Relaxed structures: P-3m1 Ti2O(0001) on R-3m Ca2AsI(0001)

9 cells of Ti2O(0001) on 4 of Ca2AsI(0001), with [1-210] along [1-210]; the film is strained by −1.1% and −1.1% in the plane and +0.8% along its normal. The learned potential PET-MAD placed the film on the substrate, for up to three pairs of terminations. DFT then relaxed up to 6 Å on each side of the interface, with the rest of the substrate held and the rest of the film rigid, and the same atoms of each slab alone.

The interface (12 As, 24 Ca, 12 I, 27 O and 54 Ti atoms), relaxed in r2SCAN+rVV10:
129
Lattice="-8.7439 0 0 4.372 -7.5725 0 0 0 50.4" pbc="T T F"
I 2.058 -6.387 6.988
I -0.128 -2.601 6.988
Ca 2.035 -3.876 9.002
Ca -0.151 -0.089 9.002
Ca 0.115 -7.511 9.193
Ca -2.071 -3.725 9.193
As -4.374 -5.052 10.421
As -6.56 -1.265 10.421
As -0.004 -5.055 10.68
As -2.19 -1.269 10.68
Ca -2.244 -6.346 11.946
Ca -4.43 -2.56 11.946
Ca 2.237 -6.284 12.029
Ca 0.051 -2.498 12.029
I -2.186 -3.786 14.238
I 2.186 -3.786 14.238
I -4.372 0 14.238
I 0 0 14.238
Ca -4.372 -5.048 16.497
Ca 0 -5.048 16.497
Ca -6.558 -1.262 16.497
Ca -2.186 -1.262 16.497
As -2.186 -6.31 17.94
As 2.186 -6.31 17.94
As -4.372 -2.524 17.94
As 0 -2.524 17.94
Ca -2.186 -3.786 19.383
Ca 2.186 -3.786 19.383
Ca -4.372 0 19.383
Ca 0 0 19.383
I -4.372 -5.048 21.642
I 0 -5.048 21.642
I -6.558 -1.262 21.642
I -2.186 -1.262 21.642
Ca -2.218 -6.337 23.826
Ca 2.241 -6.254 23.925
Ca -4.42 -2.56 23.857
Ca 0.08 -2.515 23.925
As -0.013 -7.55 25.221
As -2.166 -3.828 25.221
As -4.336 -7.56 25.346
As -6.524 -3.775 25.467
Ca -2.305 -1.349 26.547
Ca -0.079 -5.106 26.795
Ca -4.218 -4.998 26.86
Ca -6.422 -1.165 26.853
I 2.298 -6.529 28.458
I -0.09 -2.336 28.452
Ti -6.371 -3.685 30.341
Ti -1.981 -6.196 30.511
Ti -4.743 -6.034 30.55
Ti -3.428 -3.641 30.512
Ti -4.859 -1.151 30.513
Ti -1.961 -1.153 30.492
Ti -0.6 -3.84 30.645
Ti -7.593 -1.082 30.552
Ti 0.759 -6.162 30.654
Ti 2.415 -5.327 32.677
Ti -4.902 -2.833 32.676
Ti -1.964 -2.795 32.741
Ti 0.965 -2.821 32.67
Ti -3.398 -0.304 32.736
Ti -0.471 -0.273 32.664
Ti -3.377 -5.311 32.77
Ti -6.282 -0.274 32.767
Ti -0.512 -5.345 32.861
O -3.414 -7.024 34.046
O 2.441 -7.017 34.035
O -4.875 -4.494 34.034
O -6.327 -1.982 34.031
O -3.419 -1.975 34.048
O -0.48 -1.956 34.034
O -0.474 -7.04 34.092
O -1.959 -4.47 34.093
O 0.985 -4.482 34.05
Ti -4.862 -6.181 35.362
Ti -1.949 -6.18 35.375
Ti 0.981 -6.18 35.368
Ti -6.316 -3.654 35.365
Ti -3.408 -3.649 35.373
Ti -0.484 -3.643 35.367
Ti -7.778 -1.13 35.36
Ti -4.858 -1.137 35.373
Ti -1.941 -1.126 35.359
Ti -3.407 -5.333 37.592
Ti -0.493 -5.333 37.592
Ti 2.422 -5.333 37.592
Ti -4.865 -2.809 37.592
Ti -1.95 -2.809 37.592
Ti 0.965 -2.809 37.592
Ti -6.322 -0.285 37.592
Ti -3.407 -0.285 37.592
Ti -0.493 -0.285 37.592
O -3.408 -7.015 38.905
O -0.493 -7.015 38.905
O 2.422 -7.015 38.905
O -4.865 -4.491 38.905
O -1.95 -4.491 38.905
O 0.965 -4.491 38.905
O -6.322 -1.967 38.905
O -3.408 -1.967 38.905
O -0.493 -1.967 38.905
Ti -4.859 -6.173 40.186
Ti -1.945 -6.173 40.186
Ti 0.97 -6.173 40.186
Ti -6.317 -3.649 40.186
Ti -3.402 -3.649 40.186
Ti -0.487 -3.649 40.186
Ti -7.774 -1.124 40.186
Ti -4.859 -1.124 40.186
Ti -1.945 -1.124 40.186
Ti -3.409 -5.336 42.537
Ti -0.494 -5.336 42.537
Ti 2.421 -5.336 42.537
Ti -4.866 -2.812 42.537
Ti -1.951 -2.812 42.537
Ti 0.963 -2.812 42.537
Ti -6.323 -0.287 42.537
Ti -3.409 -0.287 42.537
Ti -0.494 -0.287 42.537
O -3.407 -7.019 43.437
O -0.492 -7.019 43.437
O 2.422 -7.019 43.437
O -4.864 -4.495 43.437
O -1.95 -4.495 43.437
O 0.965 -4.495 43.437
O -6.322 -1.971 43.437
O -3.407 -1.971 43.437
O -0.492 -1.971 43.437

The strained slab of P-3m1 Ti2O(0001) alone (27 O and 54 Ti atoms), relaxed in r2SCAN+rVV10:
81
Lattice="-8.7439 0 0 4.372 -7.5725 0 0 0 26.88" pbc="T T F"
Ti -4.86 -6.182 7
Ti -1.941 -6.183 6.995
Ti 0.973 -6.18 6.994
Ti -6.313 -3.659 6.995
Ti -3.399 -3.655 6.994
Ti -0.487 -3.658 7
Ti -7.771 -1.131 6.994
Ti -4.86 -1.134 7
Ti -1.941 -1.135 6.996
Ti -3.386 -5.349 9.197
Ti -0.471 -5.349 9.197
Ti 2.443 -5.349 9.198
Ti -4.843 -2.825 9.197
Ti -1.929 -2.825 9.198
Ti 0.986 -2.825 9.197
Ti -6.3 -0.3 9.198
Ti -3.386 -0.301 9.197
Ti -0.471 -0.3 9.197
O -3.386 -7.031 10.517
O -0.47 -7.032 10.517
O 2.443 -7.032 10.517
O -4.843 -4.508 10.517
O -1.929 -4.508 10.517
O 0.986 -4.507 10.517
O -6.301 -1.984 10.517
O -3.386 -1.983 10.517
O -0.47 -1.984 10.517
Ti -4.841 -6.192 11.834
Ti -1.926 -6.192 11.834
Ti 0.988 -6.192 11.834
Ti -6.298 -3.668 11.834
Ti -3.384 -3.668 11.834
Ti -0.469 -3.668 11.834
Ti -7.755 -1.143 11.834
Ti -4.841 -1.143 11.834
Ti -1.926 -1.143 11.834
Ti -3.39 -5.348 14.058
Ti -0.475 -5.348 14.058
Ti 2.439 -5.348 14.058
Ti -4.847 -2.823 14.058
Ti -1.933 -2.823 14.058
Ti 0.982 -2.823 14.058
Ti -6.305 -0.299 14.058
Ti -3.39 -0.299 14.058
Ti -0.475 -0.299 14.058
O -3.39 -7.03 15.371
O -0.476 -7.03 15.371
O 2.439 -7.03 15.371
O -4.848 -4.506 15.371
O -1.933 -4.506 15.371
O 0.982 -4.506 15.371
O -6.305 -1.982 15.371
O -3.39 -1.982 15.371
O -0.476 -1.982 15.371
Ti -4.842 -6.187 16.652
Ti -1.927 -6.187 16.652
Ti 0.987 -6.187 16.652
Ti -6.299 -3.663 16.652
Ti -3.385 -3.663 16.652
Ti -0.47 -3.663 16.652
Ti -7.757 -1.139 16.652
Ti -4.842 -1.139 16.652
Ti -1.927 -1.139 16.652
Ti -3.392 -5.351 19.003
Ti -0.477 -5.351 19.003
Ti 2.438 -5.351 19.003
Ti -4.849 -2.826 19.003
Ti -1.934 -2.826 19.003
Ti 0.981 -2.826 19.003
Ti -6.306 -0.302 19.003
Ti -3.392 -0.302 19.003
Ti -0.477 -0.302 19.003
O -3.39 -7.034 19.904
O -0.475 -7.034 19.904
O 2.439 -7.034 19.904
O -4.847 -4.51 19.904
O -1.933 -4.51 19.904
O 0.982 -4.51 19.904
O -6.304 -1.985 19.904
O -3.39 -1.985 19.904
O -0.475 -1.985 19.904

The interface (12 As, 24 Ca, 12 I, 27 O and 54 Ti atoms), relaxed in r2SCAN+rVV10:
129
Lattice="-8.7439 0 0 4.372 -7.5725 0 0 0 51.2" pbc="T T F"
I 2.058 -6.387 6.775
I -0.128 -2.601 6.775
Ca 2.035 -3.876 8.788
Ca -0.151 -0.089 8.788
Ca 0.115 -7.511 8.98
Ca -2.071 -3.725 8.98
As -4.374 -5.052 10.208
As -6.56 -1.265 10.208
As -0.004 -5.055 10.467
As -2.19 -1.269 10.467
Ca -2.244 -6.346 11.733
Ca -4.43 -2.56 11.733
Ca 2.237 -6.284 11.816
Ca 0.051 -2.498 11.816
I -2.186 -3.786 14.025
I 2.186 -3.786 14.025
I -4.372 0 14.025
I 0 0 14.025
Ca -4.372 -5.048 16.284
Ca 0 -5.048 16.284
Ca -6.558 -1.262 16.284
Ca -2.186 -1.262 16.284
As -2.186 -6.31 17.727
As 2.186 -6.31 17.727
As -4.372 -2.524 17.727
As 0 -2.524 17.727
Ca -2.186 -3.786 19.17
Ca 2.186 -3.786 19.17
Ca -4.372 0 19.17
Ca 0 0 19.17
I -4.372 -5.048 21.429
I 0 -5.048 21.429
I -6.558 -1.262 21.429
I -2.186 -1.262 21.429
Ca 2.129 -6.339 23.615
Ca -0.055 -2.556 23.615
Ca -2.144 -6.284 23.682
Ca -4.331 -2.498 23.685
As -4.372 -7.57 24.941
As 2.185 -3.785 24.951
As -2.202 -3.796 25.196
As -4.391 -0.005 25.196
Ca -4.492 -5.118 26.42
Ca -6.681 -1.328 26.42
Ca 0.129 -4.97 26.612
Ca -2.06 -1.185 26.595
I 2.299 -6.264 28.546
I 0.093 -2.446 28.547
O -3.293 -5.236 31.575
O -0.374 -5.235 31.576
O 2.542 -5.225 31.621
O -4.751 -2.713 31.579
O -1.835 -2.714 31.583
O 1.093 -2.714 31.622
O -6.207 -0.19 31.576
O -3.294 -0.188 31.584
O -0.372 -0.185 31.588
Ti -4.747 -6.077 32.478
Ti -1.835 -6.075 32.456
Ti 1.077 -6.076 32.471
Ti -3.294 -3.552 32.464
Ti -0.38 -3.553 32.472
Ti -6.201 -3.547 32.498
Ti -7.665 -1.023 32.48
Ti -4.752 -1.027 32.465
Ti -1.835 -1.027 32.458
Ti -0.387 -6.915 34.847
Ti -1.843 -4.393 34.847
Ti -3.3 -1.868 34.846
Ti -3.297 -6.914 34.852
Ti 2.53 -6.917 34.85
Ti -4.754 -4.391 34.859
Ti 1.071 -4.392 34.859
Ti -6.213 -1.864 34.859
Ti -0.386 -1.867 34.851
O -3.298 -5.233 36.138
O -0.387 -5.234 36.137
O 2.53 -5.234 36.139
O -4.755 -2.708 36.139
O -1.843 -2.709 36.136
O 1.071 -2.708 36.139
O -6.214 -0.182 36.138
O -3.3 -0.185 36.136
O -0.385 -0.184 36.138
Ti -4.756 -6.074 37.41
Ti -1.842 -6.074 37.41
Ti 1.073 -6.074 37.41
Ti -6.214 -3.55 37.41
Ti -3.299 -3.55 37.41
Ti -0.384 -3.55 37.41
Ti -7.671 -1.026 37.41
Ti -4.756 -1.026 37.41
Ti -1.842 -1.026 37.41
Ti -3.305 -6.915 39.639
Ti -0.39 -6.915 39.639
Ti 2.524 -6.915 39.639
Ti -4.762 -4.391 39.639
Ti -1.848 -4.391 39.639
Ti 1.067 -4.391 39.639
Ti -6.22 -1.867 39.639
Ti -3.305 -1.867 39.639
Ti -0.39 -1.867 39.639
O -3.304 -5.23 40.956
O -0.389 -5.23 40.956
O 2.525 -5.23 40.956
O -4.761 -2.706 40.956
O -1.847 -2.706 40.956
O 1.068 -2.706 40.956
O -6.218 -0.182 40.956
O -3.304 -0.182 40.956
O -0.389 -0.182 40.956
Ti -4.757 -6.076 42.24
Ti -1.842 -6.076 42.24
Ti 1.073 -6.076 42.24
Ti -6.214 -3.551 42.24
Ti -3.3 -3.551 42.24
Ti -0.385 -3.551 42.24
Ti -7.671 -1.027 42.24
Ti -4.757 -1.027 42.24
Ti -1.842 -1.027 42.24
Ti -3.307 -6.91 44.48
Ti -0.392 -6.91 44.48
Ti 2.522 -6.91 44.48
Ti -4.764 -4.386 44.48
Ti -1.85 -4.386 44.48
Ti 1.065 -4.386 44.48
Ti -6.222 -1.862 44.48
Ti -3.307 -1.862 44.48
Ti -0.392 -1.862 44.48

The strained slab of P-3m1 Ti2O(0001) alone (27 O and 54 Ti atoms), relaxed in r2SCAN+rVV10:
81
Lattice="-8.7439 0 0 4.372 -7.5725 0 0 0 25.92" pbc="T T F"
O -3.299 -5.249 6.524
O -0.384 -5.25 6.524
O 2.53 -5.249 6.524
O -4.756 -2.726 6.524
O -1.841 -2.725 6.524
O 1.073 -2.725 6.524
O -6.214 -0.201 6.524
O -3.298 -0.201 6.524
O -0.384 -0.201 6.524
Ti -4.759 -6.089 7.401
Ti -1.845 -6.089 7.402
Ti 1.07 -6.089 7.403
Ti -6.217 -3.565 7.402
Ti -3.302 -3.565 7.403
Ti -0.387 -3.565 7.401
Ti -7.674 -1.04 7.402
Ti -4.759 -1.041 7.4
Ti -1.845 -1.041 7.402
Ti -3.307 -6.929 9.788
Ti -0.392 -6.929 9.788
Ti 2.522 -6.929 9.788
Ti -4.764 -4.405 9.788
Ti -1.85 -4.405 9.788
Ti 1.065 -4.405 9.788
Ti -6.222 -1.881 9.788
Ti -3.307 -1.881 9.788
Ti -0.393 -1.881 9.788
O -3.307 -5.247 11.075
O -0.392 -5.247 11.075
O 2.522 -5.247 11.075
O -4.764 -2.723 11.075
O -1.85 -2.723 11.075
O 1.065 -2.723 11.075
O -6.222 -0.198 11.075
O -3.307 -0.198 11.075
O -0.392 -0.198 11.075
Ti -4.763 -6.089 12.348
Ti -1.848 -6.089 12.348
Ti 1.066 -6.089 12.348
Ti -6.22 -3.564 12.348
Ti -3.306 -3.564 12.348
Ti -0.391 -3.564 12.348
Ti -7.678 -1.04 12.348
Ti -4.763 -1.04 12.348
Ti -1.848 -1.04 12.348
Ti -3.312 -6.93 14.577
Ti -0.397 -6.93 14.577
Ti 2.518 -6.93 14.577
Ti -4.769 -4.406 14.577
Ti -1.854 -4.406 14.577
Ti 1.06 -4.406 14.577
Ti -6.226 -1.881 14.577
Ti -3.312 -1.881 14.577
Ti -0.397 -1.881 14.577
O -3.311 -5.245 15.894
O -0.396 -5.245 15.894
O 2.519 -5.245 15.894
O -4.768 -2.721 15.894
O -1.853 -2.721 15.894
O 1.061 -2.721 15.894
O -6.225 -0.197 15.894
O -3.311 -0.197 15.894
O -0.396 -0.197 15.894
Ti -4.763 -6.09 17.178
Ti -1.849 -6.09 17.178
Ti 1.066 -6.09 17.178
Ti -6.221 -3.566 17.178
Ti -3.306 -3.566 17.178
Ti -0.391 -3.566 17.178
Ti -7.678 -1.042 17.178
Ti -4.763 -1.042 17.178
Ti -1.849 -1.042 17.178
Ti -3.314 -6.924 19.417
Ti -0.399 -6.924 19.417
Ti 2.515 -6.924 19.417
Ti -4.771 -4.4 19.417
Ti -1.857 -4.4 19.417
Ti 1.058 -4.4 19.417
Ti -6.228 -1.876 19.417
Ti -3.314 -1.876 19.417
Ti -0.399 -1.876 19.417
